Relaxed crystal structures

Li2MgCdAs2 (P-4m2), relaxed in HSE06:
{"group": "P-4m2", "cell": {"a": 4.403, "c": 6.205}, "sites": [["Li", "1a", 0, 0, 0], ["Li", "1c", 0.5, 0.5, 0.5], ["Mg", "1b", 0.5, 0.5, 0], ["Cd", "1d", 0, 0, 0.5], ["As", "2g", 0, 0.5, 0.2419]]}

Li2MgZnN2 (R3m), relaxed in HSE06:
{"group": "R3m", "cell": {"a": 3.473, "c": 16.979}, "sites": [["Li", "3a", 0, 0, 0], ["Li", "3a", 0, 0, 0.4922], ["Mg", "3a", 0, 0, 0.2448], ["Zn", "3a", 0, 0, 0.7471], ["N", "3a", 0, 0, 0.3705], ["N", "3a", 0, 0, 0.8707]]}

LiMgP (F-43m), relaxed in HSE06:
{"group": "F-43m", "cell": {"a": 5.979}, "sites": [["Li", "4a", 0, 0, 0], ["Mg", "4b", 0.5, 0.5, 0.5], ["P", "4c", 0.25, 0.25, 0.25]]}

Li2MgZnN2 (P-4m2), relaxed in HSE06:
{"group": "P-4m2", "cell": {"a": 3.472, "c": 4.898}, "sites": [["Li", "1a", 0, 0, 0], ["Li", "1c", 0.5, 0.5, 0.5], ["Mg", "1b", 0.5, 0.5, 0], ["Zn", "1d", 0, 0, 0.5], ["N", "2g", 0, 0.5, 0.2475]]}
